Relaxed structures from a DFT study of an adlayer of OH on Si-terminated IrSi(011) (axes b < a < c)

They can include metastable forms and reference structures, such as a clean host or a free molecule. Learned potentials proposed many of the starting structures, and made any amorphous part.

A slab (H25Ir48O25Si48), relaxed in rev-vdW-DF2 with the first 48 atoms held:
146
Lattice="13.176 0 0 -5.5698 11.9409 0 0 0 25" pbc="T T F"
Si 6.923 2.416 6
Si -0.296 2.818 6
Si 2.237 5.401 6
Si 8.194 5.803 6
Si -2.449 8.386 6
Si 3.507 8.788 6
Si 6.04 11.371 6
Si -1.179 11.774 6
Ir 0.398 0.6 6.788
Ir 4.62 2.107 6.788
Ir 8.888 3.585 6.788
Ir -0.066 5.092 6.788
Ir 4.201 6.571 6.788
Ir 8.423 8.078 6.788
Ir -0.485 9.556 6.788
Ir 3.737 11.063 6.788
Ir 6.696 0.194 7.05
Ir 10.963 1.672 7.05
Ir 2.009 3.179 7.05
Ir 6.277 4.657 7.05
Ir -2.677 6.164 7.05
Ir 1.59 7.643 7.05
Ir 5.812 9.15 7.05
Ir -3.096 10.628 7.05
Si 2.703 0.961 7.837
Si 8.66 1.364 7.837
Si 11.193 3.947 7.837
Si 3.973 4.349 7.837
Si 6.506 6.932 7.837
Si -0.713 7.334 7.837
Si 1.82 9.917 7.837
Si 7.777 10.319 7.837
Si 12.434 0.724 8.916
Si 5.215 1.126 8.916
Si 7.747 3.709 8.916
Si 0.528 4.111 8.916
Si 3.061 6.694 8.916
Si 9.018 7.096 8.916
Si -1.625 9.68 8.916
Si 4.331 10.082 8.916
Ir 10.131 0.415 9.704
Ir 1.222 1.894 9.704
Ir 5.444 3.401 9.704
Ir 9.712 4.879 9.704
Ir 0.758 6.386 9.704
Ir 5.025 7.864 9.704
Ir -3.929 9.371 9.704
Ir 0.339 10.849 9.704
Ir 7.451 1.47 9.9
Ir 11.78 2.897 9.885
Ir 2.752 4.456 9.892
Ir 7.082 5.909 9.896
Ir -1.927 7.419 9.87
Ir 2.401 8.898 9.911
Ir 6.571 10.405 9.872
Ir -2.252 11.905 9.974
Si 9.554 2.588 10.633
Si 4.812 5.621 10.575
Si 0.132 8.578 10.596
Si -4.539 11.551 10.631
Si 3.555 2.314 10.668
Si -1.125 5.239 10.654
Si 7.384 8.239 10.705
Si 2.648 11.231 10.664
Si 8.266 4.74 11.715
Si -0.194 1.73 11.766
Si 3.562 7.754 11.76
Si -1.117 10.685 11.792
Ir 5.894 4.359 12.302
Ir 1.176 7.23 12.319
Ir 0.911 11.85 12.344
Ir 10.638 1.239 12.402
Ir 8.042 2.48 12.383
Ir 1.821 2.839 12.378
Ir 3.285 5.489 12.363
Ir -1.359 8.377 12.386
Ir -3.487 10.174 12.375
Ir 7.153 11.34 12.415
Ir -0.827 3.992 12.549
Ir 10.221 5.787 12.454
Ir 5.52 8.775 12.522
Ir 3.826 0.975 12.555
Ir 7.641 7.009 12.613
Ir 2.915 9.984 12.651
Si 5.86 2.077 13.161
Si 1.168 4.926 13.306
Si 8.616 0.37 13.398
Si 3.917 3.503 13.397
Si -0.849 6.269 13.438
Si -3.49 7.888 13.36
Si 5.008 10.857 13.416
Si 7.626 9.263 13.515
O 6.16 5.812 13.956
O -0.55 9.223 14.333
O 0.217 0.148 14.365
O 8.683 3.277 14.365
O 3.75 6.424 14.4
O 1.501 7.93 14.377
Si 1.148 9.72 14.434
H 12.708 0.913 14.495
O 11.332 1.603 14.453
O 1.498 2.148 14.534
Si 9.636 4.727 14.467
O -3.23 10.754 14.537
O 0.47 11.381 14.504
H 2.945 6.991 14.572
Si 5.114 7.474 14.557
H -1.195 9.913 14.596
O 3.537 0.856 14.716
H 11.35 2.543 14.738
H 6.755 5.549 14.701
H 9.055 2.492 14.839
Si 1.822 0.466 14.92
O 5.981 2.131 14.881
H 0.797 7.47 14.917
H 6.615 0.054 15.026
H 4.196 0.189 15.008
H 2.125 2.728 15.031
O 1.331 4.973 14.99
H -3.801 10.109 15.04
O 8.437 0.672 15.059
H 6.803 2.6 15.134
O 3.768 3.589 15.063
O -0.77 6.597 15.107
O -3.261 7.927 15.052
O 5.103 11.076 15.094
O 7.728 9.457 15.169
H 11.016 0.057 15.255
H 2.253 4.9 15.315
H -2.354 7.629 15.302
H 4.477 3.041 15.479
O 10.902 4.188 15.458
O 8.604 5.51 15.515
H -0.53 5.787 15.603
H 8.821 6.466 15.607
O 4.161 8.543 15.556
H 7.401 8.635 15.619
H 3.349 11.939 15.585
H 4.587 9.424 15.654
O 6.256 7.281 15.839
O 1.77 9.865 15.97
H 2.515 9.226 16.079
H 10.629 4.126 16.392
O 1.732 0.435 16.572
H 5.81 7.606 16.643
H 0.928 0.026 16.927

A slab (H25Ir48O25Si48), relaxed in rev-vdW-DF2 with the first 48 atoms held:
146
Lattice="13.176 0 0 -5.5698 11.9409 0 0 0 25" pbc="T T F"
Si 6.923 2.416 6
Si -0.296 2.818 6
Si 2.237 5.401 6
Si 8.194 5.803 6
Si -2.449 8.386 6
Si 3.507 8.788 6
Si 6.04 11.371 6
Si -1.179 11.774 6
Ir 0.398 0.6 6.788
Ir 4.62 2.107 6.788
Ir 8.888 3.585 6.788
Ir -0.066 5.092 6.788
Ir 4.201 6.571 6.788
Ir 8.423 8.078 6.788
Ir -0.485 9.556 6.788
Ir 3.737 11.063 6.788
Ir 6.696 0.194 7.05
Ir 10.963 1.672 7.05
Ir 2.009 3.179 7.05
Ir 6.277 4.657 7.05
Ir -2.677 6.164 7.05
Ir 1.59 7.643 7.05
Ir 5.812 9.15 7.05
Ir -3.096 10.628 7.05
Si 2.703 0.961 7.837
Si 8.66 1.364 7.837
Si 11.193 3.947 7.837
Si 3.973 4.349 7.837
Si 6.506 6.932 7.837
Si -0.713 7.334 7.837
Si 1.82 9.917 7.837
Si 7.777 10.319 7.837
Si 12.434 0.724 8.916
Si 5.215 1.126 8.916
Si 7.747 3.709 8.916
Si 0.528 4.111 8.916
Si 3.061 6.694 8.916
Si 9.018 7.096 8.916
Si -1.625 9.68 8.916
Si 4.331 10.082 8.916
Ir 10.131 0.415 9.704
Ir 1.222 1.894 9.704
Ir 5.444 3.401 9.704
Ir 9.712 4.879 9.704
Ir 0.758 6.386 9.704
Ir 5.025 7.864 9.704
Ir -3.929 9.371 9.704
Ir 0.339 10.849 9.704
Ir 7.452 1.469 9.903
Ir 11.782 2.894 9.882
Ir 2.755 4.459 9.895
Ir 7.089 5.907 9.9
Ir -1.929 7.422 9.867
Ir 2.398 8.908 9.918
Ir 6.575 10.402 9.875
Ir -2.256 11.907 9.973
Si 9.554 2.597 10.62
Si -1.129 5.246 10.641
Si 4.826 5.616 10.584
Si 0.13 8.579 10.599
Si -4.545 11.545 10.644
Si 3.557 2.316 10.67
Si 7.377 8.239 10.729
Si 2.656 11.228 10.684
Si 8.289 4.737 11.714
Si 3.547 7.756 11.742
Si -0.193 1.732 11.769
Si -1.123 10.685 11.789
Ir 5.92 4.283 12.276
Ir 1.187 7.238 12.328
Ir 10.636 1.23 12.361
Ir 8.063 2.472 12.38
Ir 1.817 2.863 12.369
Ir 3.321 5.494 12.363
Ir -1.369 8.381 12.378
Ir -3.49 10.181 12.395
Ir 7.165 11.35 12.448
Ir 0.905 11.837 12.356
Ir -0.815 4.014 12.528
Ir 10.229 5.792 12.469
Ir 5.472 8.789 12.528
Ir 3.807 0.969 12.558
Ir 7.588 6.965 12.622
Ir 2.897 10.003 12.696
Si 5.867 2.042 13.155
Si 1.184 4.961 13.284
Si -3.531 7.891 13.332
Si 8.617 0.391 13.427
Si 3.92 3.478 13.38
Si -0.835 6.29 13.427
Si 5.007 10.891 13.393
Si 7.597 9.241 13.52
O 6.526 5.229 14.071
O 0.137 0.144 14.383
O 11.319 1.679 14.426
O 8.74 3.336 14.389
O 3.912 6.381 14.362
O 1.45 7.99 14.404
O -0.598 9.209 14.367
H 12.23 1.179 14.505
O 1.404 2.202 14.48
H 7.21 4.67 14.484
Si 9.739 4.745 14.522
Si 1.08 9.744 14.503
O 0.414 11.387 14.504
Si 4.951 7.732 14.585
H -1.258 9.898 14.601
O -3.241 10.762 14.555
O 3.43 0.901 14.682
H 11.412 2.621 14.743
H 2.355 7.762 14.718
Si 1.695 0.49 14.895
O 5.989 2.068 14.881
H 8.992 2.535 14.924
O 1.434 4.933 14.95
H 4.056 0.228 15.021
H 1.926 2.828 15.035
O 3.877 3.666 15.038
H 3.999 5.615 14.984
O -3.289 7.985 15.028
H 6.484 0.086 15.064
O 8.549 0.737 15.085
O -0.813 6.505 15.132
H -3.783 10.104 15.062
O 5.122 11.001 15.104
H 6.827 2.466 15.182
O 7.626 9.446 15.185
H 6.551 6.425 15.307
H -0.174 7.229 15.334
H -2.382 7.688 15.27
H 4.583 3.107 15.444
O 10.993 4.047 15.411
H 6.069 11.059 15.372
H 0.704 5.322 15.466
H 9.269 0.255 15.556
H 9.053 6.549 15.634
O 3.973 8.627 15.603
H 7.294 8.621 15.629
H 4.291 9.566 15.632
O 8.867 5.579 15.651
O 6.131 7.253 15.657
H -1.554 4.707 15.759
O 1.553 9.911 16.087
H 2.237 9.273 16.365
O 1.681 0.518 16.551
H 0.861 0.209 16.965
